Relaxed structures from a DFT study of HCl adsorbed on Pt(111), with a quarter layer of O in fcc hollows (2×2)

They can include metastable forms and reference structures, such as a clean host or a free molecule. Learned potentials proposed many of the starting structures, and made any amorphous part.

A slab (ClHO4Pt64), relaxed in r2SCAN+rVV10 with the first 32 atoms held:
70
Lattice="11.1024 0 0 -5.5512 9.615 0 0 0 25" pbc="T T F"
Pt 0 1.603 5
Pt 2.776 1.603 5
Pt 5.551 1.603 5
Pt 8.327 1.603 5
Pt -1.388 4.006 5
Pt 1.388 4.006 5
Pt 4.163 4.006 5
Pt 6.939 4.006 5
Pt -2.776 6.41 5
Pt 0 6.41 5
Pt 2.776 6.41 5
Pt 5.551 6.41 5
Pt -4.163 8.814 5
Pt -1.388 8.814 5
Pt 1.388 8.814 5
Pt 4.163 8.814 5
Pt 1.388 0.801 7.266
Pt 4.163 0.801 7.266
Pt 6.939 0.801 7.266
Pt 9.715 0.801 7.266
Pt 0 3.205 7.266
Pt 2.776 3.205 7.266
Pt 5.551 3.205 7.266
Pt 8.327 3.205 7.266
Pt -1.388 5.609 7.266
Pt 1.388 5.609 7.266
Pt 4.163 5.609 7.266
Pt 6.939 5.609 7.266
Pt -2.776 8.012 7.266
Pt 0 8.012 7.266
Pt 2.776 8.012 7.266
Pt 5.551 8.012 7.266
Pt -1.354 2.375 9.494
Pt 4.207 2.377 9.492
Pt -2.75 4.787 9.505
Pt 0.04 4.784 9.498
Pt 2.809 4.79 9.509
Pt 5.597 4.789 9.498
Pt -4.124 7.194 9.513
Pt 1.43 7.185 9.5
Pt -5.513 9.591 9.521
Pt -2.74 9.589 9.5
Pt 0.034 9.599 9.501
Pt 2.822 9.594 9.497
Pt 1.426 2.386 9.613
Pt 6.978 2.377 9.627
Pt -1.34 7.179 9.613
Pt 4.205 7.184 9.621
Pt -1.334 3.969 11.734
Pt 4.225 3.97 11.734
Pt 1.448 8.78 11.734
Pt 2.781 1.613 11.813
Pt 0.012 6.401 11.85
Pt -1.322 8.717 11.829
Pt -4.101 8.777 11.794
Pt 0.096 1.614 11.853
Pt 5.652 1.599 11.875
Pt 8.33 1.597 11.855
Pt 1.438 3.922 11.866
Pt 6.988 3.91 11.876
Pt -2.664 6.396 11.856
Pt 2.879 6.408 11.872
Pt 5.551 6.399 11.854
Pt 4.207 8.719 11.868
O 4.188 0.751 13.011
O 9.775 0.768 12.998
O 1.443 5.575 13.009
O 7 5.577 12.999
H -2.74 9.58 14.327
Cl -3.864 8.942 14.464

A slab (ClHO4Pt64), relaxed in r2SCAN+rVV10 with the first 32 atoms held:
70
Lattice="11.1024 0 0 -5.5512 9.615 0 0 0 25" pbc="T T F"
Pt 0 1.603 5
Pt 2.776 1.603 5
Pt 5.551 1.603 5
Pt 8.327 1.603 5
Pt -1.388 4.006 5
Pt 1.388 4.006 5
Pt 4.163 4.006 5
Pt 6.939 4.006 5
Pt -2.776 6.41 5
Pt 0 6.41 5
Pt 2.776 6.41 5
Pt 5.551 6.41 5
Pt -4.163 8.814 5
Pt -1.388 8.814 5
Pt 1.388 8.814 5
Pt 4.163 8.814 5
Pt 1.388 0.801 7.266
Pt 4.163 0.801 7.266
Pt 6.939 0.801 7.266
Pt 9.715 0.801 7.266
Pt 0 3.205 7.266
Pt 2.776 3.205 7.266
Pt 5.551 3.205 7.266
Pt 8.327 3.205 7.266
Pt -1.388 5.609 7.266
Pt 1.388 5.609 7.266
Pt 4.163 5.609 7.266
Pt 6.939 5.609 7.266
Pt -2.776 8.012 7.266
Pt 0 8.012 7.266
Pt 2.776 8.012 7.266
Pt 5.551 8.012 7.266
Pt -1.348 2.386 9.512
Pt 4.206 2.377 9.499
Pt -2.737 4.784 9.521
Pt 0.036 4.781 9.5
Pt 2.809 4.791 9.502
Pt 5.597 4.786 9.497
Pt -4.129 7.182 9.495
Pt 1.431 7.184 9.492
Pt -5.525 9.594 9.505
Pt -2.736 9.591 9.498
Pt 0.033 9.597 9.508
Pt 2.821 9.596 9.498
Pt 1.435 2.372 9.613
Pt 6.98 2.376 9.62
Pt -1.35 7.193 9.613
Pt 4.202 7.184 9.627
Pt 4.223 3.972 11.734
Pt -4.11 8.776 11.734
Pt 1.449 8.776 11.734
Pt 2.787 1.593 11.85
Pt 1.454 3.909 11.83
Pt -1.326 3.969 11.793
Pt 0.004 6.42 11.815
Pt 0.112 1.588 11.855
Pt 5.654 1.6 11.872
Pt 8.326 1.591 11.853
Pt 6.982 3.911 11.868
Pt -2.68 6.421 11.854
Pt 2.876 6.406 11.876
Pt 5.553 6.404 11.855
Pt -1.338 8.729 11.866
Pt 4.212 8.717 11.876
O 4.219 0.767 13.008
O 9.775 0.77 12.998
O 1.412 5.558 13.011
O 6.999 5.575 12.998
H 0.026 4.761 14.337
Cl -1.1 4.124 14.462

A slab (ClHO4Pt64), relaxed in r2SCAN+rVV10 with the first 32 atoms held:
70
Lattice="11.1024 0 0 -5.5512 9.615 0 0 0 25" pbc="T T F"
Pt 0 1.603 5
Pt 2.776 1.603 5
Pt 5.551 1.603 5
Pt 8.327 1.603 5
Pt -1.388 4.006 5
Pt 1.388 4.006 5
Pt 4.163 4.006 5
Pt 6.939 4.006 5
Pt -2.776 6.41 5
Pt 0 6.41 5
Pt 2.776 6.41 5
Pt 5.551 6.41 5
Pt -4.163 8.814 5
Pt -1.388 8.814 5
Pt 1.388 8.814 5
Pt 4.163 8.814 5
Pt 1.388 0.801 7.266
Pt 4.163 0.801 7.266
Pt 6.939 0.801 7.266
Pt 9.715 0.801 7.266
Pt 0 3.205 7.266
Pt 2.776 3.205 7.266
Pt 5.551 3.205 7.266
Pt 8.327 3.205 7.266
Pt -1.388 5.609 7.266
Pt 1.388 5.609 7.266
Pt 4.163 5.609 7.266
Pt 6.939 5.609 7.266
Pt -2.776 8.012 7.266
Pt 0 8.012 7.266
Pt 2.776 8.012 7.266
Pt 5.551 8.012 7.266
Pt -1.362 2.373 9.491
Pt 1.386 2.406 9.545
Pt 4.222 2.376 9.479
Pt -2.738 4.786 9.515
Pt 0.041 4.802 9.491
Pt 2.817 4.782 9.501
Pt 5.607 4.78 9.503
Pt -4.111 7.178 9.503
Pt 1.448 7.191 9.516
Pt -5.507 9.593 9.501
Pt -2.721 9.579 9.479
Pt 0.061 9.581 9.53
Pt 2.824 9.574 9.516
Pt 4.229 7.174 9.615
Pt 6.977 2.363 9.66
Pt -1.332 7.2 9.66
Pt 2.837 1.569 11.691
Pt 4.251 3.929 11.746
Pt -1.299 3.957 11.736
Pt -4.052 8.779 11.746
Pt 8.392 1.596 11.835
Pt 0.039 6.36 11.835
Pt 1.531 8.733 11.819
Pt 0.16 1.593 11.851
Pt 5.651 1.551 11.886
Pt 1.478 3.875 11.851
Pt 7.01 3.895 11.878
Pt -2.642 6.407 11.878
Pt 2.938 6.356 11.856
Pt 5.607 6.379 11.863
Pt 4.294 8.703 11.856
Pt -1.292 8.756 11.886
O 9.832 0.754 12.983
O 1.489 5.533 12.983
O 7.043 5.55 13.021
O 4.698 0.495 13.424
H 5.431 0.071 13.938
Cl 1.653 8.662 14.149

A slab (ClHO4Pt64), relaxed in rev-vdW-DF2 with the first 32 atoms held:
70
Lattice="11.1835 0 0 -5.5917 9.6852 0 0 0 25.1825" pbc="T T F"
Pt 0 1.615 5.036
Pt 2.796 1.615 5.036
Pt 5.591 1.615 5.036
Pt 8.388 1.615 5.036
Pt -1.398 4.035 5.036
Pt 1.398 4.035 5.036
Pt 4.193 4.035 5.036
Pt 6.99 4.035 5.036
Pt -2.796 6.457 5.036
Pt 0 6.457 5.036
Pt 2.796 6.457 5.036
Pt 5.592 6.457 5.036
Pt -4.193 8.878 5.036
Pt -1.398 8.878 5.036
Pt 1.398 8.878 5.036
Pt 4.193 8.878 5.036
Pt 1.398 0.807 7.319
Pt 4.193 0.807 7.319
Pt 6.99 0.807 7.319
Pt 9.786 0.807 7.319
Pt 0 3.228 7.319
Pt 2.796 3.228 7.319
Pt 5.592 3.228 7.319
Pt 8.388 3.228 7.319
Pt -1.398 5.65 7.319
Pt 1.398 5.65 7.319
Pt 4.193 5.65 7.319
Pt 6.99 5.65 7.319
Pt -2.796 8.07 7.319
Pt 0 8.07 7.319
Pt 2.796 8.07 7.319
Pt 5.592 8.07 7.319
Pt -1.361 2.396 9.562
Pt 4.222 2.399 9.56
Pt -2.77 4.827 9.575
Pt 0.04 4.823 9.562
Pt 2.818 4.831 9.574
Pt 5.626 4.827 9.567
Pt -4.163 7.242 9.567
Pt 1.432 7.25 9.579
Pt -5.57 9.671 9.574
Pt -2.763 9.671 9.56
Pt 0.031 9.667 9.575
Pt 2.825 9.663 9.578
Pt 1.435 2.4 9.696
Pt 7.027 2.408 9.68
Pt -1.368 7.238 9.681
Pt 4.23 7.242 9.688
Pt -1.345 4.005 11.813
Pt 4.241 4.006 11.815
Pt -4.145 8.852 11.815
Pt 2.797 1.613 11.943
Pt 5.683 1.631 11.908
Pt 8.391 1.628 11.92
Pt 7.033 3.957 11.947
Pt -0.01 6.446 11.92
Pt -2.707 6.458 11.947
Pt 2.896 6.455 11.948
Pt 5.591 6.457 11.936
Pt -1.367 8.79 11.909
Pt 1.448 8.849 11.873
Pt 4.245 8.792 11.948
Pt 0.097 1.619 11.953
Pt 1.442 3.949 11.953
O 4.276 0.759 13.111
O 9.829 0.78 13.094
O 1.443 5.625 13.094
O 7.038 5.622 13.104
H 0.06 9.65 14.448
Cl 1.188 8.999 14.594

A slab (ClHO4Pt64), relaxed in vdW-DF2 with the first 32 atoms held:
70
Lattice="11.6431 0 0 -5.8215 10.0832 0 0 0 26.2175" pbc="T T F"
Pt 0 1.681 5.243
Pt 2.911 1.681 5.243
Pt 5.821 1.681 5.243
Pt 8.732 1.681 5.243
Pt -1.456 4.201 5.243
Pt 1.456 4.201 5.243
Pt 4.366 4.201 5.243
Pt 7.277 4.201 5.243
Pt -2.911 6.722 5.243
Pt 0 6.722 5.243
Pt 2.911 6.722 5.243
Pt 5.821 6.722 5.243
Pt -4.366 9.243 5.243
Pt -1.456 9.243 5.243
Pt 1.456 9.243 5.243
Pt 4.366 9.243 5.243
Pt 1.456 0.84 7.62
Pt 4.366 0.84 7.62
Pt 7.277 0.84 7.62
Pt 10.188 0.84 7.62
Pt 0 3.361 7.62
Pt 2.911 3.361 7.62
Pt 5.821 3.361 7.62
Pt 8.732 3.361 7.62
Pt -1.456 5.882 7.62
Pt 1.456 5.882 7.62
Pt 4.366 5.882 7.62
Pt 7.277 5.882 7.62
Pt -2.911 8.402 7.62
Pt 0 8.402 7.62
Pt 2.911 8.402 7.62
Pt 5.821 8.402 7.62
Pt -1.407 2.486 9.957
Pt 4.404 2.489 9.956
Pt -2.876 5.022 9.972
Pt 0.054 5.017 9.957
Pt 2.942 5.024 9.974
Pt 5.869 5.021 9.959
Pt -4.324 7.531 9.96
Pt 1.5 7.532 9.962
Pt -5.791 10.065 9.973
Pt -2.865 10.066 9.956
Pt 0.036 10.062 9.966
Pt 2.959 10.059 9.962
Pt 1.508 2.49 10.084
Pt 7.328 2.499 10.069
Pt -1.411 7.528 10.069
Pt 4.417 7.533 10.078
Pt -1.376 4.155 12.29
Pt 4.437 4.157 12.293
Pt -4.293 9.203 12.293
Pt 1.536 9.196 12.307
Pt 5.972 1.699 12.435
Pt -1.396 9.103 12.435
Pt 0.156 1.692 12.484
Pt 2.895 1.689 12.487
Pt 8.718 1.694 12.45
Pt 1.524 4.06 12.484
Pt 7.343 4.067 12.475
Pt -2.762 6.732 12.475
Pt -0.019 6.727 12.45
Pt 3.068 6.731 12.482
Pt 5.808 6.73 12.463
Pt 4.437 9.101 12.482
O 4.463 0.784 13.536
O 10.253 0.802 13.525
O 1.521 5.845 13.525
O 7.349 5.84 13.533
H 5.777 0.027 15.243
Cl 1.039 9.481 15.576

A slab (ClHO4Pt64), relaxed in RPBE with the first 32 atoms held:
70
Lattice="11.2922 0 0 -5.6461 9.7794 0 0 0 25.4275" pbc="T T F"
Pt 0 1.63 5.085
Pt 2.824 1.63 5.085
Pt 5.646 1.63 5.085
Pt 8.469 1.63 5.085
Pt -1.412 4.074 5.085
Pt 1.412 4.074 5.085
Pt 4.234 4.074 5.085
Pt 7.058 4.074 5.085
Pt -2.824 6.52 5.085
Pt 0 6.52 5.085
Pt 2.823 6.52 5.085
Pt 5.646 6.52 5.085
Pt -4.234 8.965 5.085
Pt -1.412 8.965 5.085
Pt 1.412 8.965 5.085
Pt 4.234 8.965 5.085
Pt 1.412 0.815 7.39
Pt 4.234 0.815 7.39
Pt 7.058 0.815 7.39
Pt 9.881 0.815 7.39
Pt 0 3.26 7.39
Pt 2.823 3.26 7.39
Pt 5.646 3.26 7.39
Pt 8.469 3.26 7.39
Pt -1.412 5.705 7.39
Pt 1.412 5.705 7.39
Pt 4.234 5.705 7.39
Pt 7.058 5.705 7.39
Pt -2.824 8.149 7.39
Pt 0 8.149 7.39
Pt 2.823 8.149 7.39
Pt 5.646 8.149 7.39
Pt -1.379 2.421 9.657
Pt 4.268 2.421 9.656
Pt -2.799 4.876 9.667
Pt 0.037 4.873 9.657
Pt 2.847 4.876 9.667
Pt 5.683 4.873 9.657
Pt -4.202 7.311 9.657
Pt 1.445 7.311 9.657
Pt -5.622 9.765 9.667
Pt -2.786 9.762 9.656
Pt 0.024 9.765 9.666
Pt 2.86 9.762 9.657
Pt 1.447 2.424 9.787
Pt 7.093 2.424 9.787
Pt -1.376 7.314 9.787
Pt 4.27 7.314 9.786
Pt -1.362 4.046 11.923
Pt 4.285 4.045 11.922
Pt -4.184 8.935 11.922
Pt 1.461 8.935 11.921
Pt 0.097 1.636 12.07
Pt 2.816 1.633 12.05
Pt 5.745 1.636 12.066
Pt 8.465 1.633 12.055
Pt 1.455 3.988 12.07
Pt 7.101 3.987 12.071
Pt -2.726 6.525 12.072
Pt -0.004 6.521 12.056
Pt 2.922 6.526 12.071
Pt 5.641 6.522 12.056
Pt -1.368 8.875 12.066
Pt 4.278 8.876 12.071
O 4.283 0.787 13.227
O 9.93 0.786 13.217
O 1.461 5.676 13.217
O 7.107 5.676 13.217
H 4.202 0.838 15.446
Cl 4.121 0.889 16.737

A slab (ClHO4Pt64), relaxed in rev-vdW-DF2 with the first 32 atoms held:
70
Lattice="11.1835 0 0 -5.5917 9.6852 0 0 0 25.1825" pbc="T T F"
Pt 0 1.615 5.036
Pt 2.796 1.615 5.036
Pt 5.591 1.615 5.036
Pt 8.388 1.615 5.036
Pt -1.398 4.035 5.036
Pt 1.398 4.035 5.036
Pt 4.193 4.035 5.036
Pt 6.99 4.035 5.036
Pt -2.796 6.457 5.036
Pt 0 6.457 5.036
Pt 2.796 6.457 5.036
Pt 5.592 6.457 5.036
Pt -4.193 8.878 5.036
Pt -1.398 8.878 5.036
Pt 1.398 8.878 5.036
Pt 4.193 8.878 5.036
Pt 1.398 0.807 7.319
Pt 4.193 0.807 7.319
Pt 6.99 0.807 7.319
Pt 9.786 0.807 7.319
Pt 0 3.228 7.319
Pt 2.796 3.228 7.319
Pt 5.592 3.228 7.319
Pt 8.388 3.228 7.319
Pt -1.398 5.65 7.319
Pt 1.398 5.65 7.319
Pt 4.193 5.65 7.319
Pt 6.99 5.65 7.319
Pt -2.796 8.07 7.319
Pt 0 8.07 7.319
Pt 2.796 8.07 7.319
Pt 5.592 8.07 7.319
Pt 4.244 2.396 9.548
Pt -2.748 9.655 9.548
Pt -1.379 2.395 9.558
Pt 1.389 2.428 9.613
Pt -2.767 4.827 9.581
Pt 0.033 4.841 9.558
Pt 2.829 4.821 9.568
Pt 5.639 4.82 9.57
Pt -4.15 7.236 9.571
Pt 1.45 7.248 9.583
Pt 2.836 9.65 9.582
Pt -5.556 9.669 9.568
Pt 0.053 9.655 9.598
Pt 7.02 2.387 9.723
Pt 4.251 7.232 9.683
Pt -1.352 7.256 9.723
Pt 2.844 1.588 11.775
Pt -1.324 3.994 11.815
Pt 4.268 3.962 11.825
Pt -4.092 8.853 11.825
Pt 0.146 1.611 11.932
Pt 8.441 1.615 11.914
Pt 1.474 3.913 11.931
Pt 0.027 6.413 11.914
Pt 2.948 6.406 11.934
Pt 5.637 6.432 11.943
Pt 1.533 8.802 11.898
Pt 4.315 8.775 11.934
Pt 5.677 1.568 11.964
Pt 7.048 3.93 11.958
Pt -2.674 6.461 11.958
Pt -1.313 8.83 11.964
O 9.891 0.765 13.078
O 1.489 5.582 13.078
O 7.083 5.598 13.113
O 4.739 0.494 13.524
H 5.491 0.06 14.027
Cl 1.657 8.73 14.245

A slab (ClHO4Pt64), relaxed in vdW-DF2 with the first 32 atoms held:
70
Lattice="11.6431 0 0 -5.8215 10.0832 0 0 0 26.2175" pbc="T T F"
Pt 0 1.681 5.243
Pt 2.911 1.681 5.243
Pt 5.821 1.681 5.243
Pt 8.732 1.681 5.243
Pt -1.456 4.201 5.243
Pt 1.456 4.201 5.243
Pt 4.366 4.201 5.243
Pt 7.277 4.201 5.243
Pt -2.911 6.722 5.243
Pt 0 6.722 5.243
Pt 2.911 6.722 5.243
Pt 5.821 6.722 5.243
Pt -4.366 9.243 5.243
Pt -1.456 9.243 5.243
Pt 1.456 9.243 5.243
Pt 4.366 9.243 5.243
Pt 1.456 0.84 7.62
Pt 4.366 0.84 7.62
Pt 7.277 0.84 7.62
Pt 10.188 0.84 7.62
Pt 0 3.361 7.62
Pt 2.911 3.361 7.62
Pt 5.821 3.361 7.62
Pt 8.732 3.361 7.62
Pt -1.456 5.882 7.62
Pt 1.456 5.882 7.62
Pt 4.366 5.882 7.62
Pt 7.277 5.882 7.62
Pt -2.911 8.402 7.62
Pt 0 8.402 7.62
Pt 2.911 8.402 7.62
Pt 5.821 8.402 7.62
Pt -1.429 2.476 9.946
Pt 4.441 2.494 9.922
Pt 0.053 5.043 9.946
Pt -2.849 10.034 9.922
Pt 1.454 2.523 9.987
Pt -2.86 5.013 9.98
Pt 2.956 5.02 9.966
Pt 5.897 5.011 9.964
Pt -4.301 7.513 9.965
Pt 1.538 7.543 9.991
Pt 0.079 10.038 9.992
Pt 2.97 10.023 9.99
Pt -5.779 10.056 9.966
Pt 7.315 2.459 10.137
Pt 4.458 7.51 10.076
Pt -1.382 7.562 10.137
Pt 3.002 1.629 12.209
Pt -1.32 4.125 12.288
Pt 4.486 4.105 12.309
Pt -4.221 9.19 12.309
Pt 8.81 1.685 12.424
Pt 0.036 6.655 12.424
Pt 1.689 9.11 12.414
Pt 5.966 1.611 12.475
Pt 0.251 1.66 12.467
Pt 1.6 3.997 12.467
Pt 7.372 4.029 12.481
Pt -2.712 6.728 12.482
Pt 3.167 6.651 12.479
Pt 5.894 6.682 12.494
Pt 4.557 9.06 12.479
Pt -1.321 9.155 12.475
O 10.344 0.776 13.498
O 1.591 5.781 13.498
O 7.44 5.79 13.561
O 4.955 0.502 14.045
H 5.676 0.086 14.581
Cl 1.749 9.076 14.833

A slab (ClHO4Pt64), relaxed in RPBE with the first 32 atoms held:
70
Lattice="11.2922 0 0 -5.6461 9.7794 0 0 0 25.4275" pbc="T T F"
Pt 0 1.63 5.085
Pt 2.824 1.63 5.085
Pt 5.646 1.63 5.085
Pt 8.469 1.63 5.085
Pt -1.412 4.074 5.085
Pt 1.412 4.074 5.085
Pt 4.234 4.074 5.085
Pt 7.058 4.074 5.085
Pt -2.824 6.52 5.085
Pt 0 6.52 5.085
Pt 2.823 6.52 5.085
Pt 5.646 6.52 5.085
Pt -4.234 8.965 5.085
Pt -1.412 8.965 5.085
Pt 1.412 8.965 5.085
Pt 4.234 8.965 5.085
Pt 1.412 0.815 7.39
Pt 4.234 0.815 7.39
Pt 7.058 0.815 7.39
Pt 9.881 0.815 7.39
Pt 0 3.26 7.39
Pt 2.823 3.26 7.39
Pt 5.646 3.26 7.39
Pt 8.469 3.26 7.39
Pt -1.412 5.705 7.39
Pt 1.412 5.705 7.39
Pt 4.234 5.705 7.39
Pt 7.058 5.705 7.39
Pt -2.824 8.149 7.39
Pt 0 8.149 7.39
Pt 2.823 8.149 7.39
Pt 5.646 8.149 7.39
Pt -1.394 2.415 9.647
Pt 4.291 2.417 9.636
Pt 0.035 4.891 9.647
Pt -2.77 9.745 9.636
Pt 1.4 2.453 9.704
Pt -2.792 4.872 9.672
Pt 2.859 4.869 9.657
Pt 5.697 4.865 9.66
Pt -4.187 7.304 9.661
Pt 1.468 7.322 9.682
Pt 0.059 9.746 9.696
Pt 2.863 9.738 9.681
Pt -5.609 9.76 9.657
Pt 7.091 2.406 9.829
Pt -1.36 7.327 9.829
Pt 4.296 7.3 9.784
Pt 2.87 1.604 11.875
Pt -1.332 4.031 11.923
Pt 4.316 3.995 11.933
Pt -4.123 8.937 11.933
Pt 0.154 1.626 12.048
Pt 8.532 1.63 12.035
Pt 1.494 3.946 12.048
Pt 0.033 6.468 12.035
Pt 1.56 8.88 12.045
Pt 5.737 1.578 12.087
Pt 7.121 3.965 12.079
Pt -2.695 6.522 12.08
Pt 2.984 6.462 12.056
Pt 5.697 6.492 12.064
Pt -1.32 8.914 12.087
Pt 4.366 8.857 12.056
O 10.001 0.773 13.199
O 1.51 5.625 13.199
O 7.158 5.648 13.239
O 4.783 0.5 13.67
H 5.54 0.063 14.155
Cl 1.667 8.819 14.42
